Relaxed structures from a DFT study of one added water molecule (whole or as two hydroxyls) in amorphous Ga2O3

They can include metastable forms and reference structures, such as a clean host or a free molecule. Learned potentials proposed many of the starting structures, and made any amorphous part.

A periodic cell (Ga72H2O109), relaxed in r2SCAN:
183
Lattice="12.8758 0 0 0 12.8758 0 0 0 12.8758" pbc="T T T"
O 0.017 3.133 0.033
O 1.677 0.814 0.108
Ga 1.14 7.638 0.089
Ga 11.069 9.45 0.131
O 2.953 3.484 0.153
O 7.83 6.198 0.346
O 2.553 8.963 0.342
O 1.219 11.091 0.33
Ga 11.306 2.22 0.703
O 2.554 6.489 0.832
O 12.663 8.713 0.808
Ga 1.512 2.477 0.853
Ga 4.711 3.12 0.946
Ga 3.854 7.834 0.854
O 11.988 0.469 0.996
O 8.283 12.072 0.953
O 4.612 1.236 1.146
O 10.726 4.396 1.117
Ga 6.943 10.777 1.149
Ga 6.681 7.415 1.229
O 6.321 4.061 1.278
O 9.499 2.083 1.436
Ga 12.197 5.454 1.391
O 7.605 9.038 1.352
O 10.441 9.402 1.883
Ga 8.817 0.51 2.141
Ga 1.325 10.526 2.07
Ga 2.622 5.213 2.196
O 4.857 8.606 2.193
O 5.575 11.436 2.17
O 0.771 4.855 2.389
O 3.834 3.792 2.521
O 11.417 6.731 2.501
Ga 5.475 0.376 2.572
O 11.714 2.386 2.607
Ga 11.975 8.485 2.624
O 1.543 2.36 2.718
O 2.833 11.189 2.743
Ga 11.97 0.233 2.849
O 7.152 1.154 2.784
Ga 6.986 4.729 2.837
O 6.275 6.443 2.771
Ga 8.87 9.24 2.803
Ga 9.976 3.212 3.013
O 8.814 4.738 3.033
O 0.976 8.846 3.011
Ga 4.312 10.298 3.149
O 12.84 11.407 3.111
O 10.162 12.78 3.28
Ga 0.089 3.413 3.513
O 3.282 6.37 3.491
O 8.039 10.665 3.541
Ga 10.095 6.021 3.643
O 8.866 7.539 3.591
Ga 3.153 2.484 3.769
Ga 4.93 7.351 3.821
O 4.401 1.023 3.934
O 11.17 4.411 4.038
O 6.439 3.664 4.269
O 9.229 2.146 4.417
O 11.419 9.131 4.367
Ga 7.378 2.013 4.525
Ga 1.97 8.404 4.516
O 3.763 8.841 4.474
O 12.24 0.898 4.61
O 6.246 8.416 4.714
Ga 12.615 10.503 4.748
O 4.711 11.213 4.843
Ga 10.359 0.675 5.069
O 2.243 1.407 5.143
Ga 7.74 7.438 5.095
O 6.92 0.281 5.231
O 3.081 3.838 5.177
Ga 7.793 11.437 5.155
O 0.391 3.857 5.292
Ga 3.168 5.669 5.322
Ga 3.627 12.774 5.314
O 5.033 6.112 5.449
O 10.736 6.487 5.38
O 1.697 6.888 5.498
O 1.131 9.621 5.643
Ga 11.82 4.959 5.849
O 7.817 5.701 5.85
Ga 10.597 8.27 5.8
Ga 5.23 9.667 5.76
Ga 0.605 0.251 5.905
O 9.341 12.091 5.934
Ga 6.255 4.557 5.96
O 12.081 11.684 6.046
O 8.795 8.553 6.134
O 2.12 11.988 6.091
Ga 1.716 2.89 6.189
O 6.848 10.476 6.468
O 6.897 2.663 6.551
Ga 6.298 0.82 6.872
O 10.386 1.346 6.872
O 4.529 0.424 7.011
O 0.528 1.613 7.145
O 12.724 6.021 7.24
O 4.592 8.661 7.176
Ga 1.899 10.401 7.195
O 3.138 6.115 7.349
O 11.314 9.12 7.256
O 10.989 4.177 7.406
Ga 1.402 7.006 7.406
Ga 5.065 6.85 7.506
Ga 9.322 0.011 7.629
Ga 7.58 9.156 7.597
O 5.432 4.969 7.656
Ga 8.3 6.036 7.695
O 6.961 7.369 7.721
Ga 11.682 10.906 7.748
O 2.262 3.328 7.899
O 7.662 0.626 8.083
Ga 11.037 2.482 8.141
O 1.456 8.681 8.201
O 3.478 10.769 8.225
O 0.565 11.296 8.171
Ga 7.823 2.647 8.308
O 9.921 6.676 8.303
O 7.834 4.513 8.579
Ga 11.481 5.631 8.573
Ga 3.875 12.551 8.6
Ga 2.908 4.843 8.683
O 10.491 11.992 8.7
Ga 1.265 2.047 8.88
Ga 10.575 8.483 8.88
O 8.922 9.261 8.872
Ga 4.562 9.31 8.996
O 6.404 9.884 9.136
O 2.257 0.431 9.189
O 9.428 2.298 9.209
O 12.326 2.266 9.41
O 6.234 2.585 9.355
Ga 5.95 4.428 9.375
O 1.61 5.98 9.393
O 4.754 7.413 9.441
H 0.821 5.492 9.725
O 11.944 7.434 9.657
O 11.677 9.963 9.681
Ga 0.477 9.037 9.781
Ga 1.022 12.056 9.762
O 5.248 12.585 9.853
O 4.072 4.348 9.971
O 12.143 4.952 10.231
Ga 7.82 9.715 10.329
O 1.573 3.044 10.512
O 1.507 10.47 10.544
H 1.573 7.092 10.552
Ga 10.799 11.65 10.627
Ga 5.755 1.53 10.809
O 6.446 5.479 10.844
O 4.194 9.715 10.814
O 12.584 12.704 10.819
Ga 5.793 7.206 10.926
Ga 9.124 1.917 11.029
Ga 12.587 3.257 11.002
O 1.28 7.886 11.089
O 7.47 8.074 11.113
O 9.044 10.816 11.052
Ga 5.176 11.241 11.121
O 3.908 1.423 11.199
Ga 3.308 3.199 11.215
O 9.877 5.76 11.333
Ga 11.586 6.558 11.272
O 7.403 0.929 11.363
O 9.873 0.286 11.453
O 10.766 2.794 11.751
O 8.302 3.466 11.902
O 5.432 3.176 12.008
Ga 8.803 7.137 11.973
O 10.383 8.106 11.965
Ga 2.602 10.334 12.004
Ga 8.281 12.259 11.953
O 6.684 10.966 12.119
O 11.408 11.054 12.335
Ga 9.819 4.296 12.417
Ga 6.812 4.431 12.372
O 3.862 11.666 12.393
Ga 12.867 12.312 12.633
O 12.741 6.218 12.688
O 5.323 7.335 12.749
Ga 3.43 0.497 12.752

A periodic cell (Ga72H2O109), relaxed in HSE06:
183
Lattice="12.8758 0 0 0 12.8758 0 0 0 12.8758" pbc="T T T"
O 0.021 3.115 0.025
O 1.686 0.809 0.124
O 2.956 3.472 0.142
Ga 1.14 7.635 0.081
Ga 11.076 9.436 0.141
O 7.824 6.213 0.345
O 2.555 8.949 0.305
O 1.205 11.083 0.339
Ga 11.314 2.221 0.713
O 2.553 6.495 0.841
Ga 3.853 7.835 0.846
O 12.666 8.702 0.817
Ga 1.516 2.473 0.852
Ga 4.708 3.121 0.94
O 11.991 0.466 1.005
O 8.274 12.086 0.951
O 4.617 1.239 1.148
O 10.74 4.391 1.114
Ga 6.941 10.788 1.15
Ga 6.677 7.422 1.227
O 6.31 4.075 1.276
O 9.51 2.088 1.446
Ga 12.196 5.461 1.394
O 7.592 9.049 1.364
O 10.442 9.39 1.888
Ga 8.811 0.521 2.137
Ga 1.317 10.537 2.082
Ga 2.62 5.218 2.203
O 4.847 8.603 2.19
O 5.582 11.44 2.185
O 0.77 4.86 2.386
O 3.821 3.788 2.508
O 11.42 6.73 2.508
Ga 5.473 0.381 2.576
O 11.718 2.386 2.615
Ga 11.978 8.481 2.631
O 1.543 2.375 2.715
O 2.838 11.176 2.729
O 7.15 1.156 2.79
Ga 6.99 4.735 2.831
O 6.278 6.448 2.766
Ga 8.868 9.238 2.802
Ga 11.957 0.225 2.855
Ga 9.982 3.216 3.015
O 8.818 4.741 3.026
O 0.975 8.856 3.02
O 12.837 11.406 3.123
Ga 4.314 10.297 3.152
O 10.15 12.796 3.279
Ga 0.091 3.422 3.506
O 3.292 6.363 3.495
Ga 10.096 6.021 3.644
O 8.87 7.542 3.597
O 8.056 10.66 3.554
Ga 3.147 2.486 3.768
Ga 4.932 7.349 3.817
O 4.39 1.021 3.931
O 11.169 4.414 4.037
O 6.455 3.674 4.27
O 9.227 2.155 4.42
O 11.431 9.124 4.373
Ga 7.38 2.02 4.524
Ga 1.978 8.411 4.517
O 3.769 8.839 4.467
O 12.228 0.876 4.615
O 6.245 8.407 4.716
Ga 12.62 10.496 4.757
O 4.698 11.206 4.85
Ga 10.352 0.691 5.071
O 2.244 1.412 5.141
Ga 7.742 7.439 5.097
O 6.923 0.289 5.233
O 3.066 3.845 5.169
Ga 7.802 11.445 5.155
O 0.381 3.85 5.288
Ga 3.176 5.671 5.324
Ga 3.625 12.778 5.32
O 10.742 6.485 5.376
O 5.034 6.11 5.452
O 1.717 6.897 5.501
O 1.149 9.631 5.641
Ga 10.598 8.265 5.796
Ga 5.239 9.664 5.756
Ga 0.599 0.249 5.907
Ga 11.82 4.957 5.85
O 7.816 5.707 5.852
O 9.341 12.113 5.933
Ga 6.261 4.566 5.961
O 8.801 8.546 6.132
O 12.095 11.67 6.059
O 2.115 11.998 6.09
Ga 1.711 2.89 6.183
O 6.861 10.467 6.454
O 6.891 2.669 6.551
Ga 6.299 0.831 6.868
O 10.392 1.351 6.882
O 4.535 0.42 7.013
O 0.539 1.609 7.141
O 12.73 6.024 7.235
O 4.606 8.665 7.177
O 11.31 9.118 7.25
Ga 1.899 10.41 7.196
O 11.005 4.18 7.412
O 3.138 6.114 7.356
Ga 1.407 7.007 7.399
Ga 5.07 6.856 7.511
Ga 9.329 0.017 7.63
Ga 7.586 9.153 7.59
O 5.439 4.98 7.657
Ga 8.3 6.036 7.694
O 6.967 7.371 7.71
Ga 11.684 10.897 7.754
O 2.252 3.331 7.893
O 7.669 0.638 8.069
Ga 11.027 2.492 8.152
O 1.444 8.678 8.194
O 3.479 10.77 8.217
O 0.565 11.284 8.182
Ga 7.816 2.651 8.309
O 9.923 6.666 8.291
O 7.826 4.515 8.572
Ga 11.491 5.639 8.572
Ga 3.872 12.549 8.599
Ga 2.901 4.839 8.682
O 10.482 11.975 8.697
Ga 1.263 2.045 8.872
Ga 10.579 8.472 8.867
O 8.927 9.243 8.866
Ga 4.58 9.319 8.994
O 6.42 9.885 9.126
O 2.251 0.425 9.189
O 9.419 2.308 9.213
O 12.325 2.263 9.406
O 6.232 2.589 9.355
Ga 5.943 4.428 9.373
O 1.608 5.97 9.398
O 4.777 7.426 9.443
H 0.822 5.484 9.726
O 11.927 7.419 9.653
O 11.678 9.951 9.673
Ga 0.479 9.044 9.772
Ga 1.02 12.052 9.766
O 5.236 12.588 9.856
O 4.065 4.334 9.963
O 12.142 4.947 10.231
Ga 7.83 9.701 10.313
O 1.569 3.037 10.503
H 1.55 7.089 10.542
O 1.506 10.469 10.548
Ga 10.786 11.644 10.628
Ga 5.757 1.541 10.811
O 6.434 5.469 10.85
O 4.197 9.735 10.799
O 12.579 12.681 10.826
Ga 5.805 7.201 10.93
Ga 9.125 1.915 11.031
Ga 12.586 3.252 10.998
O 9.023 10.824 11.039
O 1.246 7.873 11.078
O 7.48 8.07 11.111
Ga 5.171 11.252 11.127
O 3.915 1.426 11.207
Ga 3.297 3.191 11.207
Ga 11.588 6.552 11.271
O 9.861 0.279 11.444
O 7.403 0.933 11.357
O 9.883 5.757 11.353
O 10.767 2.785 11.757
O 8.31 3.465 11.915
Ga 8.269 12.261 11.95
O 5.443 3.168 12.012
Ga 8.809 7.135 11.979
O 10.386 8.099 11.977
Ga 2.598 10.342 12.005
O 6.672 10.987 12.132
O 11.392 11.039 12.334
Ga 9.83 4.287 12.419
Ga 6.815 4.421 12.372
O 3.852 11.672 12.39
Ga 12.846 12.293 12.64
O 12.736 6.221 12.693
O 5.324 7.348 12.746
Ga 3.434 0.503 12.757

A periodic cell (Ga72H2O109), relaxed in r2SCAN:
183
Lattice="12.8758 0 0 0 12.8758 0 0 0 12.8758" pbc="T T T"
O 1.699 0.79 0.132
O 0.037 3.109 0.064
Ga 1.115 7.625 0.103
O 2.971 3.465 0.167
O 2.569 8.883 0.22
Ga 11.104 9.469 0.152
O 7.92 6.204 0.307
O 1.228 11.068 0.335
Ga 11.316 2.217 0.721
O 2.578 6.467 0.84
Ga 3.876 7.807 0.827
Ga 1.53 2.454 0.877
O 12.669 8.73 0.876
O 12.009 0.466 1.015
Ga 4.734 3.12 0.951
O 8.287 12.067 0.96
Ga 6.944 10.773 1.138
O 4.638 1.234 1.153
O 10.729 4.355 1.171
Ga 6.753 7.385 1.193
O 6.33 4.094 1.279
O 9.511 2.061 1.445
O 7.6 9.039 1.367
Ga 12.195 5.42 1.492
O 10.427 9.399 1.888
Ga 1.299 10.542 2.09
Ga 8.826 0.497 2.158
Ga 2.634 5.197 2.197
O 4.813 8.621 2.189
O 5.581 11.436 2.165
O 3.847 3.774 2.532
O 0.793 4.829 2.462
Ga 5.489 0.373 2.583
O 11.721 2.369 2.634
O 11.411 6.724 2.558
Ga 11.96 8.481 2.644
O 1.558 2.325 2.74
O 2.828 11.193 2.729
O 7.162 1.154 2.792
O 6.296 6.463 2.756
Ga 8.864 9.245 2.815
Ga 11.975 0.246 2.872
Ga 6.982 4.736 2.856
Ga 9.98 3.216 3.008
O 0.975 8.871 3.033
O 8.807 4.737 3.058
Ga 4.309 10.306 3.133
O 12.839 11.418 3.143
O 10.169 12.78 3.304
Ga 0.107 3.369 3.55
O 3.321 6.351 3.484
O 8.866 7.542 3.608
O 8.044 10.671 3.558
Ga 10.085 6.013 3.682
Ga 3.167 2.477 3.786
Ga 4.928 7.373 3.788
O 4.412 1.019 3.943
O 11.169 4.402 4.062
O 6.417 3.662 4.272
O 9.227 2.153 4.425
O 11.408 9.135 4.375
Ga 7.378 2.019 4.53
Ga 1.979 8.442 4.505
O 3.764 8.852 4.484
O 12.248 0.908 4.639
O 6.23 8.421 4.707
Ga 12.606 10.498 4.774
O 4.709 11.218 4.833
Ga 10.36 0.691 5.086
Ga 7.715 7.437 5.09
O 6.924 0.285 5.238
O 2.265 1.41 5.169
O 3.09 3.84 5.201
Ga 7.798 11.441 5.171
O 0.39 3.831 5.324
Ga 3.165 5.672 5.298
Ga 3.629 12.772 5.321
O 10.734 6.482 5.409
O 1.686 6.89 5.426
O 5.015 6.125 5.481
O 1.114 9.592 5.686
O 7.771 5.694 5.835
Ga 10.564 8.272 5.793
Ga 5.218 9.674 5.757
Ga 0.607 0.239 5.928
Ga 11.822 4.945 5.868
Ga 6.213 4.544 5.973
O 9.343 12.102 5.952
O 8.765 8.556 6.13
O 12.082 11.685 6.066
O 2.119 11.968 6.074
Ga 1.727 2.885 6.219
O 6.83 10.482 6.472
O 6.874 2.668 6.556
Ga 6.298 0.819 6.876
O 10.385 1.367 6.889
O 4.532 0.417 7.02
O 0.559 1.596 7.17
O 4.574 8.669 7.179
O 11.292 9.138 7.229
Ga 1.904 10.404 7.214
O 12.771 5.987 7.254
Ga 1.355 7.088 7.274
O 10.991 4.198 7.44
O 3.059 6.16 7.372
Ga 5.05 6.861 7.496
Ga 9.334 0.019 7.645
Ga 7.557 9.158 7.599
O 5.345 4.958 7.68
Ga 8.268 6.029 7.667
O 6.933 7.368 7.71
Ga 11.687 10.903 7.772
O 2.236 3.357 7.935
O 7.668 0.637 8.086
Ga 11.029 2.502 8.168
O 9.869 6.675 8.236
O 1.451 8.66 8.23
O 3.482 10.772 8.233
O 0.575 11.307 8.173
Ga 7.814 2.642 8.318
O 7.785 4.512 8.55
Ga 11.469 5.679 8.585
Ga 3.891 12.55 8.616
Ga 2.98 4.849 8.657
O 10.511 12.017 8.717
Ga 10.533 8.485 8.835
Ga 1.263 2.032 8.906
O 8.909 9.302 8.852
Ga 4.562 9.307 9.003
O 6.403 9.873 9.148
O 2.275 0.42 9.207
O 9.421 2.325 9.228
O 12.323 2.274 9.425
O 6.226 2.58 9.363
Ga 5.944 4.423 9.387
O 4.76 7.405 9.453
O 11.855 7.382 9.514
O 1.622 5.843 9.598
O 11.671 9.956 9.66
Ga 0.449 9.008 9.821
Ga 1.048 12.031 9.772
H 0.713 5.369 9.872
O 5.269 12.584 9.861
O 4.073 4.343 10
O 12.288 4.974 10.23
H 1.68 6.607 10.229
Ga 7.831 9.729 10.337
O 1.531 10.431 10.533
O 1.578 2.975 10.552
Ga 10.817 11.66 10.637
Ga 5.775 1.535 10.831
O 6.465 5.472 10.846
O 4.206 9.714 10.813
O 12.618 12.697 10.827
Ga 5.846 7.209 10.916
Ga 12.608 3.25 11.031
O 9.056 10.842 11.043
Ga 9.151 1.944 11.054
O 7.538 8.059 11.095
Ga 5.189 11.235 11.122
O 3.931 1.416 11.22
Ga 3.303 3.181 11.227
O 0.793 7.769 11.155
O 10.059 5.797 11.336
Ga 11.819 6.686 11.278
O 7.428 0.949 11.384
O 9.899 0.308 11.47
O 10.8 2.816 11.761
O 8.366 3.514 11.906
Ga 8.918 7.137 11.926
O 10.465 8.158 11.929
O 5.474 3.168 12.021
Ga 2.607 10.336 12.007
Ga 8.307 12.276 11.963
O 6.703 10.955 12.11
O 11.424 11.073 12.346
Ga 6.852 4.429 12.374
Ga 9.893 4.351 12.417
O 3.878 11.655 12.402
Ga 0.016 12.319 12.647
O 5.374 7.336 12.745
Ga 3.454 0.487 12.77
O 12.753 6.155 12.821

A periodic cell (Ga72H2O109), relaxed in HSE06:
183
Lattice="12.8758 0 0 0 12.8758 0 0 0 12.8758" pbc="T T T"
O 1.706 0.787 0.146
O 0.039 3.094 0.055
Ga 1.117 7.623 0.087
O 2.973 3.455 0.157
O 2.571 8.876 0.193
Ga 11.109 9.455 0.158
O 7.91 6.219 0.309
O 1.215 11.063 0.343
Ga 11.324 2.22 0.732
O 2.578 6.476 0.849
Ga 3.873 7.813 0.821
Ga 1.532 2.452 0.874
Ga 4.731 3.121 0.945
O 12.673 8.717 0.877
O 12.008 0.464 1.022
O 8.281 12.082 0.957
Ga 6.944 10.785 1.143
O 4.639 1.237 1.156
O 10.743 4.353 1.163
Ga 6.745 7.394 1.192
O 6.321 4.105 1.277
O 7.589 9.049 1.377
O 9.521 2.07 1.457
Ga 12.195 5.429 1.485
O 10.431 9.388 1.891
Ga 1.296 10.554 2.1
Ga 8.821 0.509 2.153
Ga 2.633 5.205 2.201
O 4.806 8.62 2.186
O 5.589 11.442 2.181
O 3.833 3.773 2.519
O 0.792 4.837 2.453
Ga 5.486 0.379 2.587
O 11.727 2.369 2.642
O 11.416 6.723 2.559
Ga 11.965 8.478 2.647
O 1.558 2.344 2.737
O 2.834 11.183 2.718
O 7.16 1.157 2.798
Ga 6.988 4.741 2.849
O 6.299 6.467 2.752
Ga 8.865 9.242 2.812
Ga 11.962 0.238 2.877
Ga 9.987 3.218 3.014
O 0.973 8.883 3.039
O 8.813 4.74 3.05
Ga 4.312 10.308 3.138
O 12.837 11.419 3.153
O 10.157 12.796 3.302
Ga 0.11 3.384 3.54
O 3.332 6.346 3.488
O 8.871 7.545 3.613
O 8.06 10.665 3.569
Ga 10.089 6.013 3.678
Ga 3.162 2.481 3.785
Ga 4.93 7.374 3.783
O 4.402 1.018 3.939
O 11.17 4.405 4.059
O 6.434 3.673 4.275
O 9.226 2.162 4.429
O 11.421 9.128 4.378
Ga 7.379 2.025 4.529
Ga 1.988 8.45 4.504
O 3.77 8.851 4.476
O 12.234 0.885 4.644
O 6.23 8.412 4.71
Ga 12.611 10.491 4.779
O 4.697 11.212 4.842
Ga 10.353 0.703 5.087
Ga 7.719 7.437 5.09
O 6.927 0.293 5.239
O 2.269 1.418 5.167
O 3.075 3.849 5.193
Ga 7.805 11.449 5.168
O 0.382 3.827 5.317
Ga 3.175 5.675 5.3
Ga 3.627 12.778 5.326
O 10.743 6.48 5.401
O 1.71 6.901 5.429
O 5.015 6.124 5.488
O 1.132 9.602 5.682
O 7.772 5.7 5.838
Ga 10.567 8.266 5.787
Ga 5.227 9.671 5.754
Ga 0.598 0.236 5.931
Ga 11.823 4.944 5.867
O 9.342 12.121 5.949
Ga 6.221 4.553 5.976
O 8.773 8.546 6.128
O 12.094 11.669 6.076
O 2.113 11.979 6.073
Ga 1.722 2.887 6.212
O 6.845 10.473 6.458
O 6.868 2.675 6.557
Ga 6.298 0.831 6.872
O 10.392 1.367 6.899
O 4.538 0.414 7.022
O 0.568 1.595 7.164
O 4.59 8.673 7.181
O 11.291 9.132 7.224
Ga 1.903 10.415 7.214
O 12.776 5.993 7.251
Ga 1.36 7.092 7.266
O 11.011 4.196 7.441
O 3.055 6.162 7.389
Ga 5.057 6.866 7.503
Ga 9.339 0.022 7.645
Ga 7.565 9.154 7.59
O 5.354 4.969 7.681
Ga 8.271 6.03 7.667
O 6.941 7.369 7.701
Ga 11.69 10.891 7.778
O 2.223 3.363 7.929
O 7.675 0.649 8.071
Ga 11.02 2.507 8.176
O 9.877 6.662 8.228
O 1.437 8.66 8.223
O 3.483 10.772 8.225
O 0.574 11.301 8.181
Ga 7.808 2.647 8.32
O 7.779 4.515 8.544
Ga 11.48 5.676 8.584
Ga 3.888 12.548 8.614
Ga 2.964 4.849 8.664
O 10.499 11.995 8.712
Ga 10.542 8.47 8.822
O 8.917 9.277 8.846
Ga 1.261 2.03 8.897
Ga 4.581 9.316 9.001
O 6.42 9.875 9.136
O 2.268 0.415 9.207
O 9.413 2.334 9.231
O 12.322 2.267 9.42
O 6.226 2.584 9.363
Ga 5.937 4.423 9.385
O 4.784 7.418 9.455
O 11.846 7.369 9.523
O 1.621 5.828 9.635
O 11.675 9.942 9.653
Ga 0.456 9.009 9.82
Ga 1.043 12.029 9.776
H 0.727 5.358 9.885
O 5.256 12.587 9.865
O 4.065 4.327 9.991
O 12.271 4.961 10.231
H 1.641 6.615 10.243
Ga 7.843 9.711 10.318
O 1.572 2.967 10.543
O 1.528 10.433 10.538
Ga 10.803 11.653 10.637
Ga 5.776 1.545 10.832
O 4.21 9.735 10.798
O 12.61 12.675 10.833
O 6.45 5.462 10.852
Ga 5.854 7.203 10.922
Ga 12.603 3.241 11.025
O 9.035 10.845 11.032
Ga 9.148 1.939 11.054
O 0.803 7.759 11.139
O 7.543 8.055 11.093
Ga 5.184 11.247 11.13
O 3.937 1.419 11.227
Ga 3.291 3.173 11.22
Ga 11.807 6.671 11.278
O 7.426 0.952 11.377
O 10.053 5.794 11.357
O 9.884 0.297 11.456
O 10.799 2.803 11.767
O 8.37 3.509 11.917
Ga 8.918 7.135 11.936
O 10.464 8.147 11.942
O 5.483 3.16 12.025
Ga 2.602 10.343 12.009
Ga 8.292 12.275 11.958
O 6.69 10.981 12.127
O 11.408 11.058 12.344
Ga 9.901 4.338 12.417
Ga 6.853 4.419 12.374
O 3.865 11.661 12.399
O 5.373 7.35 12.743
Ga 12.87 12.302 12.652
Ga 3.455 0.493 12.774
O 12.75 6.16 12.814
